Relaxed structures: P21/c HfO2(10-1) on P-3m1 SrZn2P2(10-11)

2 cells of HfO2(10-1) on 2 of SrZn2P2(10-11), with [1-11] along [1-210]; the film is strained by −3.4% and −3.9% in the plane and +4.6% along its normal. The learned potential PET-MAD placed the film on the substrate, for up to three pairs of terminations. DFT then relaxed up to 6 Å on each side of the interface, with the rest of the substrate held and the rest of the film rigid, and the same atoms of each slab alone.

The interface (40 Hf, 80 O, 28 P, 14 Sr and 28 Zn atoms), relaxed in r2SCAN+rVV10:
190
Lattice="-8.1361 0 0 -2.034 -7.9074 0 0 0 56" pbc="T T F"
Zn -6.103 -4.946 6.982
Zn -2.035 -4.946 6.982
P -8.137 -3.785 7.164
P -4.069 -3.785 7.164
Sr -6.106 -1.544 7.313
Sr -2.038 -1.544 7.313
P -6.106 -7.213 7.526
P -2.038 -7.213 7.526
Zn -8.139 -6.171 8.41
Zn -4.071 -6.171 8.41
Zn -8.135 -3.373 9.595
Zn -4.067 -3.373 9.595
P -6.103 -2.218 10.316
P -2.035 -2.218 10.316
Sr -6.105 -7.866 10.536
Sr -2.037 -7.866 10.536
P -8.139 -5.596 10.745
P -4.071 -5.596 10.745
Zn -6.102 -4.458 11.454
Zn -2.034 -4.458 11.454
Zn -6.102 -1.762 12.736
Zn -2.034 -1.762 12.736
P -8.136 -0.641 13.49
P -4.068 -0.641 13.49
Sr -8.136 -6.279 13.672
Sr -4.068 -6.279 13.672
P -6.102 -4.009 13.854
P -2.034 -4.009 13.854
Zn -8.136 -2.888 14.608
Zn -4.068 -2.888 14.608
Zn -8.136 -0.192 15.89
Zn -4.068 -0.192 15.89
P -8.136 -6.979 16.644
P -4.068 -6.979 16.644
Sr -6.102 -4.709 16.826
Sr -2.034 -4.709 16.826
P -8.136 -2.439 17.008
P -4.068 -2.439 17.008
Zn -6.102 -1.319 17.762
Zn -2.034 -1.319 17.762
Zn -8.136 -6.53 19.044
Zn -4.068 -6.53 19.044
P -6.102 -5.409 19.798
P -2.034 -5.409 19.798
Sr -8.136 -3.139 19.98
Sr -4.068 -3.139 19.98
P -6.102 -0.869 20.162
P -2.034 -0.869 20.162
Zn -6.102 -7.656 20.916
Zn -2.034 -7.656 20.916
Zn -6.094 -4.959 22.186
Zn -2.023 -4.974 22.22
P -8.117 -3.833 22.915
P -4.082 -3.838 22.988
Sr -2.007 -1.574 23.127
Sr -6.106 -1.556 23.169
P -6.05 -7.241 23.271
P -2.011 -7.222 23.359
Zn -8.059 -6.129 23.975
Zn -4.041 -6.099 24.003
Zn -8.136 -3.3 25.256
Zn -4.062 -3.297 25.386
P -2.011 -2.248 26.128
P -8.078 -5.8 26.3
P -6.21 -2.248 26.293
Sr -4.041 -0.054 26.269
P -4.077 -5.575 26.489
Sr -2.184 -7.891 26.574
Zn -1.872 -4.539 26.622
Zn -6.21 -4.548 26.886
O -4.583 -0.659 28.477
O -1.607 -4.75 28.573
Hf -3.433 -5.365 29.24
Hf -6.328 -1.503 29.158
O -4.165 -7.341 29.313
O -7.219 -3.411 29.319
O -8.404 -1.227 29.43
O -5.483 -5.231 29.576
Hf -1.065 -3.195 29.708
Hf -6.157 -7.177 29.826
O -3.158 -3.485 30.047
O -8.215 -7.532 30.086
O -2.401 -6.235 30.731
O -5.433 -2.301 30.722
Hf -6.417 -4.127 31.111
Hf -1.282 -0.177 31.068
O -8.56 -4.447 31.279
O -3.446 -0.508 31.316
O -1.577 -2.215 31.616
O -6.707 -6.164 31.698
Hf -8.797 -6.521 31.775
Hf -3.687 -2.567 31.787
O -4.649 -4.326 32.21
O -7.708 -0.373 32.218
O -3.998 -6.944 32.708
O -7.045 -2.984 32.729
Hf -5.908 -7.465 33.273
Hf -8.952 -3.511 33.258
O -1.694 -5.481 33.395
O -4.749 -1.531 33.394
O -7.972 -7.221 33.706
O -2.874 -3.258 33.689
Hf -3.739 -5.244 33.814
Hf -6.792 -1.28 33.829
O -5.626 -5.811 34.413
O -0.541 -1.857 34.413
O -7.973 -4.477 34.759
O -2.888 -0.523 34.759
Hf -9.017 -6.168 35.316
Hf -3.932 -2.214 35.316
O -3.003 -6.53 35.464
O -6.054 -2.576 35.464
O -4.185 -4.258 35.772
O -7.236 -0.304 35.772
Hf -6.308 -4.617 35.921
Hf -1.223 -0.663 35.921
O -7.354 -6.31 36.479
O -2.268 -2.356 36.479
O -1.564 -4.976 36.825
O -4.615 -1.022 36.825
Hf -3.46 -5.567 37.383
Hf -6.511 -1.613 37.383
O -4.342 -7.538 37.526
O -7.393 -3.585 37.526
O -5.495 -5.301 37.838
O -0.41 -1.347 37.838
Hf -6.375 -7.273 37.984
Hf -1.29 -3.32 37.984
O -8.27 -7.867 38.542
O -3.185 -3.913 38.542
O -2.482 -6.533 38.889
O -5.532 -2.579 38.889
Hf -6.576 -4.27 39.446
Hf -1.491 -0.316 39.446
O -8.699 -4.632 39.593
O -3.614 -0.678 39.593
O -6.829 -6.314 39.901
O -1.744 -2.36 39.901
Hf -8.952 -6.673 40.05
Hf -3.867 -2.719 40.05
O -4.913 -4.412 40.608
O -7.964 -0.459 40.608
O -4.208 -7.031 40.955
O -7.259 -3.078 40.955
Hf -6.104 -7.623 41.512
Hf -1.019 -3.669 41.512
O -1.901 -5.641 41.656
O -4.952 -1.687 41.656
O -8.139 -7.357 41.967
O -3.054 -3.403 41.967
Hf -3.934 -5.376 42.113
Hf -6.985 -1.422 42.113
O -5.829 -5.969 42.671
O -0.744 -2.015 42.671
O -8.177 -4.635 43.018
O -3.092 -0.681 43.018
Hf -9.187 -6.323 43.609
Hf -4.102 -2.369 43.609
O -3.181 -6.662 43.73
O -6.232 -2.708 43.73
O -4.395 -4.418 44.031
O -7.446 -0.465 44.031
Hf -6.517 -4.778 44.188
Hf -1.432 -0.825 44.188
O -7.473 -6.503 44.718
O -2.388 -2.549 44.718
O -1.707 -5.208 45.222
O -4.758 -1.254 45.222
Hf -3.656 -5.707 45.612
Hf -6.707 -1.754 45.612
O -4.501 -7.659 45.768
O -7.552 -3.705 45.768
O -5.691 -5.421 46.181
O -0.605 -1.467 46.181
Hf -6.526 -7.435 46.376
Hf -1.441 -3.482 46.376
O -8.569 -7.878 46.669
O -3.484 -3.924 46.669
O -2.884 -6.47 47.326
O -5.935 -2.516 47.326
Hf -6.689 -4.482 47.739
Hf -1.604 -0.529 47.739
O -8.765 -4.663 47.926
O -3.68 -0.71 47.926
Hf -9.167 -6.728 48.123
Hf -4.082 -2.775 48.123
O -7.066 -6.451 48.158
O -1.981 -2.498 48.158
O -5.187 -4.147 49.045
O -0.102 -0.193 49.045

The strained slab of P21/c HfO2(10-1) alone (40 Hf and 80 O atoms), relaxed in r2SCAN+rVV10:
120
Lattice="-8.1361 0 0 -2.034 -7.9074 0 0 0 34.56" pbc="T T F"
O -1.683 -4.682 6.949
O -4.734 -0.728 6.949
O -4.08 -7.381 7.846
O -7.131 -3.427 7.846
Hf -3.286 -5.419 7.864
Hf -6.338 -1.465 7.863
O -5.39 -5.294 8.069
O -8.441 -1.341 8.07
Hf -6.08 -7.267 8.255
Hf -0.994 -3.313 8.255
O -8.162 -7.526 8.686
O -3.077 -3.572 8.686
O -2.33 -6.278 9.33
O -5.381 -2.324 9.33
Hf -6.321 -4.205 9.62
Hf -1.236 -0.251 9.62
O -8.472 -4.516 9.815
O -3.387 -0.563 9.816
O -6.611 -6.227 10.226
O -1.526 -2.274 10.226
Hf -8.704 -6.561 10.386
Hf -3.619 -2.608 10.386
O -4.586 -4.379 10.773
O -7.637 -0.425 10.773
O -3.929 -7.003 11.279
O -6.98 -3.049 11.279
Hf -5.831 -7.505 11.815
Hf -8.882 -3.551 11.815
O -1.629 -5.52 11.96
O -4.68 -1.567 11.96
O -7.902 -7.266 12.269
O -2.818 -3.313 12.269
Hf -3.679 -5.294 12.382
Hf -6.73 -1.34 12.382
O -5.563 -5.858 12.976
O -8.614 -1.904 12.976
O -7.91 -4.524 13.323
O -2.826 -0.57 13.323
Hf -8.954 -6.214 13.88
Hf -3.869 -2.261 13.88
O -2.941 -6.577 14.027
O -5.992 -2.623 14.027
O -4.122 -4.305 14.335
O -7.173 -0.351 14.335
Hf -6.245 -4.664 14.484
Hf -1.16 -0.71 14.484
O -7.291 -6.357 15.042
O -2.206 -2.403 15.042
O -1.501 -5.022 15.389
O -4.552 -1.069 15.389
Hf -3.397 -5.614 15.946
Hf -6.448 -1.66 15.946
O -4.279 -7.585 16.09
O -7.33 -3.632 16.09
O -5.432 -5.348 16.401
O -8.483 -1.394 16.401
Hf -6.312 -7.32 16.547
Hf -1.227 -3.367 16.547
O -3.122 -3.96 17.105
O -6.173 -0.006 17.105
O -2.419 -6.58 17.452
O -5.47 -2.626 17.452
Hf -6.513 -4.317 18.009
Hf -1.428 -0.363 18.009
O -8.636 -4.679 18.157
O -3.551 -0.725 18.157
O -6.766 -6.361 18.465
O -1.681 -2.407 18.465
Hf -8.889 -6.72 18.614
Hf -3.804 -2.766 18.614
O -4.85 -4.459 19.172
O -7.901 -0.505 19.172
O -4.146 -7.078 19.518
O -7.197 -3.125 19.518
Hf -6.041 -7.67 20.075
Hf -0.956 -3.716 20.075
O -1.838 -5.688 20.219
O -4.889 -1.734 20.219
O -8.076 -7.404 20.53
O -2.991 -3.45 20.53
Hf -3.871 -5.423 20.677
Hf -6.922 -1.469 20.677
O -5.766 -6.016 21.235
O -0.681 -2.062 21.235
O -8.114 -4.682 21.581
O -3.029 -0.728 21.581
Hf -9.124 -6.369 22.173
Hf -4.039 -2.416 22.173
O -3.118 -6.709 22.293
O -6.169 -2.755 22.293
O -4.332 -4.465 22.594
O -7.383 -0.512 22.594
Hf -6.454 -4.825 22.752
Hf -1.369 -0.872 22.752
O -7.41 -6.55 23.282
O -2.325 -2.596 23.282
O -1.644 -5.255 23.786
O -4.695 -1.301 23.786
Hf -3.593 -5.754 24.175
Hf -6.644 -1.801 24.175
O -4.438 -7.706 24.331
O -7.489 -3.752 24.331
O -5.628 -5.468 24.744
O -0.543 -1.514 24.744
Hf -6.463 -7.482 24.939
Hf -1.378 -3.529 24.939
O -3.421 -3.971 25.233
O -6.472 -0.018 25.233
O -2.821 -6.516 25.89
O -5.872 -2.563 25.89
Hf -6.626 -4.529 26.303
Hf -1.541 -0.576 26.303
O -8.702 -4.71 26.49
O -3.617 -0.757 26.49
Hf -9.105 -6.775 26.687
O -7.003 -6.498 26.721
Hf -4.019 -2.822 26.687
O -1.918 -2.544 26.721
O -5.125 -4.194 27.609
O -8.176 -0.24 27.609
